Relaxed crystal structures

Hf2BBi (P63/mmc), relaxed in r2SCAN+rVV10:
{"group": "P6_3/mmc", "cell": {"a": 3.511, "c": 14.236}, "sites": [["Hf", "4f", "1/3", "2/3", 0.086], ["Bi", "2d", "1/3", "2/3", 0.75], ["B", "2a", 0, 0, 0]]}

RbHf4B2BiSe2 (P63/mmc), relaxed in r2SCAN+rVV10:
{"group": "P6_3/mmc", "cell": {"a": 3.591, "c": 36.128}, "sites": [["Rb", "2a", 0, 0, 0], ["Se", "4f", "1/3", "2/3", 0.0702], ["Hf", "4f", "2/3", "1/3", 0.1174], ["B", "4e", 0, 0, 0.1544], ["Hf", "4f", "1/3", "2/3", 0.1871], ["Bi", "2d", "2/3", "1/3", 0.25]]}

CsTi3Pb2Bi3 (P-3m1), relaxed in r2SCAN+rVV10:
{"group": "P-3m1", "cell": {"a": 5.748, "c": 9.664}, "sites": [["Cs", "1a", 0, 0, 0], ["Ti", "3f", 0.5, 0, 0.5], ["Bi", "1b", 0, 0, 0.5], ["Bi", "2d", "1/3", "2/3", 0.2457], ["Pb", "2d", "1/3", "2/3", 0.7673]]}

CsTi6InSnBi4 (R3m), relaxed in r2SCAN+rVV10:
{"group": "R3m", "cell": {"a": 5.823, "c": 35.11}, "sites": [["Cs", "3a", 0, 0, 0], ["Ti", "9b", 0.5018, 0.4982, 0.1348], ["Ti", "9b", 0.4968, 0.5032, 0.8678], ["Sn", "3a", 0, 0, 0.1323], ["In", "3a", 0, 0, 0.8719], ["Bi", "3a", 0, 0, 0.3977], ["Bi", "3a", 0, 0, 0.7315], ["Bi", "3a", 0, 0, 0.2705], ["Bi", "3a", 0, 0, 0.6039]]}

CsTi3PbBi3 (R-3m), relaxed in r2SCAN+rVV10:
{"group": "R-3m", "cell": {"a": 5.848, "c": 45.839}, "sites": [["Cs", "6c", 0, 0, 0.1406], ["Ti", "18h", 0.4998, 0.5002, 0.0528], ["Pb", "6c", 0, 0, 0.3333], ["Bi", "6c", 0, 0, 0.0492], ["Bi", "6c", 0, 0, 0.4378], ["Bi", "6c", 0, 0, 0.2293]]}

CsTi3SnBi3 (R-3m), relaxed in r2SCAN+rVV10:
{"group": "R-3m", "cell": {"a": 5.834, "c": 45.524}, "sites": [["Cs", "6c", 0, 0, 0.1406], ["Ti", "18h", 0.4998, 0.5002, 0.0517], ["Sn", "6c", 0, 0, 0.3333], ["Bi", "6c", 0, 0, 0.0481], ["Bi", "6c", 0, 0, 0.4372], ["Bi", "6c", 0, 0, 0.2298]]}

Cs2Ti9Pb5Bi6 (R-3m), relaxed in r2SCAN+rVV10:
{"group": "R-3m", "cell": {"a": 5.829, "c": 60.487}, "sites": [["Cs", "6c", 0, 0, 0.147], ["Ti", "9e", 0.5, 0, 0], ["Ti", "18h", 0.4998, 0.5002, 0.0803], ["Pb", "3a", 0, 0, 0], ["Pb", "6c", 0, 0, 0.3733], ["Pb", "6c", 0, 0, 0.2933], ["Bi", "6c", 0, 0, 0.0776], ["Bi", "6c", 0, 0, 0.4527], ["Bi", "6c", 0, 0, 0.2142]]}

Cs2Ti9Pb5Bi6 (R3m), relaxed in r2SCAN+rVV10:
{"group": "R3m", "cell": {"a": 5.833, "c": 60.469}, "sites": [["Cs", "3a", 0, 0, 0.147], ["Cs", "3a", 0, 0, 0.853], ["Ti", "9b", 0.5, 0.5, -0.0008], ["Ti", "9b", 0.4998, 0.5002, 0.0795], ["Ti", "9b", 0.5002, 0.4998, 0.9191], ["Bi", "3a", 0, 0, -0.001], ["Pb", "3a", 0, 0, 0.3727], ["Pb", "3a", 0, 0, 0.6259], ["Pb", "3a", 0, 0, 0.2925], ["Pb", "3a", 0, 0, 0.706], ["Pb", "3a", 0, 0, 0.0768], ["Bi", "3a", 0, 0, 0.922], ["Bi", "3a", 0, 0, 0.4521], ["Bi", "3a", 0, 0, 0.5467], ["Bi", "3a", 0, 0, 0.2136], ["Bi", "3a", 0, 0, 0.7852]]}

Cs2Ti9Pb5Bi6 (Fmmm), relaxed in r2SCAN+rVV10:
{"group": "Fmmm", "cell": {"a": 5.853, "b": 10.071, "c": 40.095}, "sites": [["Cs", "8i", 0, 0, 0.2202], ["Ti", "4b", 0, 0, 0.5], ["Ti", "8e", 0.25, 0.25, 0], ["Ti", "8i", 0, 0, 0.379], ["Ti", "16j", 0.25, 0.25, 0.1212], ["Pb", "4a", 0, 0, 0], ["Pb", "16m", 0, 0.3328, 0.0603], ["Bi", "8i", 0, 0, 0.117], ["Bi", "16m", 0, 0.3337, 0.1799]]}
